Relaxed crystal structures

Sr9Ni (R3m), relaxed in r2SCAN:
{"group": "R3m", "cell": {"a": 12.994, "c": 20.84}, "sites": [["Ni", "3a", 0, 0, 0.061], ["Ni", "3a", 0, 0, 0.9404], ["Sr", "9b", 0.1158, 0.8842, -0.0003], ["Sr", "9b", 0.7758, 0.2242, 0.0041], ["Sr", "9b", 0.4442, 0.5558, 0.0035], ["Sr", "9b", 0.8962, 0.1038, 0.1596], ["Sr", "9b", 0.2231, 0.7769, 0.1709], ["Sr", "9b", 0.5614, 0.4386, 0.1762]]}

Ba9Ni (R3m), relaxed in r2SCAN:
{"group": "R3m", "cell": {"a": 13.828, "c": 21.545}, "sites": [["Ni", "3a", 0, 0, 0.0562], ["Ni", "3a", 0, 0, 0.9391], ["Ba", "9b", 0.1136, 0.8864, -0.0038], ["Ba", "9b", 0.777, 0.223, -0.0013], ["Ba", "9b", 0.4447, 0.5553, 0.0024], ["Ba", "9b", 0.8968, 0.1032, 0.1574], ["Ba", "9b", 0.2218, 0.7782, 0.1693], ["Ba", "9b", 0.5625, 0.4375, 0.1707]]}

Ba8Ni (I-4m2), relaxed in r2SCAN:
{"group": "I-4m2", "cell": {"a": 10.525, "c": 19.413}, "sites": [["Ni", "4e", 0, 0, 0.0589], ["Ba", "8i", 0.2657, 0, 0.0479], ["Ba", "8i", 0.2628, 0, 0.3103], ["Ba", "8i", 0.2287, 0, 0.573], ["Ba", "8i", 0.2198, 0, 0.8238]]}

Sr8Ni (I-4m2), relaxed in r2SCAN:
{"group": "I-4m2", "cell": {"a": 9.995, "c": 18.248}, "sites": [["Ni", "4e", 0, 0, 0.0621], ["Sr", "8i", 0.2707, 0, 0.0492], ["Sr", "8i", 0.2563, 0, 0.3105], ["Sr", "8i", 0.2326, 0, 0.5706], ["Sr", "8i", 0.2267, 0, 0.8212]]}

Ba3Sr15Ni2 (R3m), relaxed in r2SCAN:
{"group": "R3m", "cell": {"a": 13.056, "c": 21.347}, "sites": [["Ni", "3a", 0, 0, 0.0607], ["Ni", "3a", 0, 0, 0.8978], ["Ba", "9b", 0.1084, 0.8916, -0.021], ["Sr", "9b", 0.7754, 0.2246, -0.02], ["Sr", "9b", 0.4442, 0.5558, -0.0172], ["Sr", "9b", 0.8944, 0.1056, 0.1446], ["Sr", "9b", 0.2234, 0.7766, 0.1497], ["Sr", "9b", 0.5598, 0.4402, 0.1476]]}

Sr9Ni (R3m), no spin, relaxed in r2SCAN:
{"group": "R3m", "cell": {"a": 12.994, "c": 20.84}, "sites": [["Ni", "3a", 0, 0, 0.0607], ["Ni", "3a", 0, 0, 0.9401], ["Sr", "9b", 0.1158, 0.8842, -0.0006], ["Sr", "9b", 0.7758, 0.2242, 0.0039], ["Sr", "9b", 0.4442, 0.5558, 0.0033], ["Sr", "9b", 0.8962, 0.1038, 0.1593], ["Sr", "9b", 0.2231, 0.7769, 0.1706], ["Sr", "9b", 0.5614, 0.4386, 0.1759]]}

Ba3Sr15Ni2 (R3m), relaxed in r2SCAN:
{"group": "R3m", "cell": {"a": 13.167, "c": 20.931}, "sites": [["Ni", "3a", 0, 0, 0.058], ["Ni", "3a", 0, 0, 0.9403], ["Sr", "9b", 0.1161, 0.8839, -0.0012], ["Sr", "9b", 0.7756, 0.2244, 0.0024], ["Sr", "9b", 0.4464, 0.5536, 0.0066], ["Ba", "9b", 0.8942, 0.1058, 0.1594], ["Sr", "9b", 0.2237, 0.7763, 0.172], ["Sr", "9b", 0.5613, 0.4387, 0.1773]]}
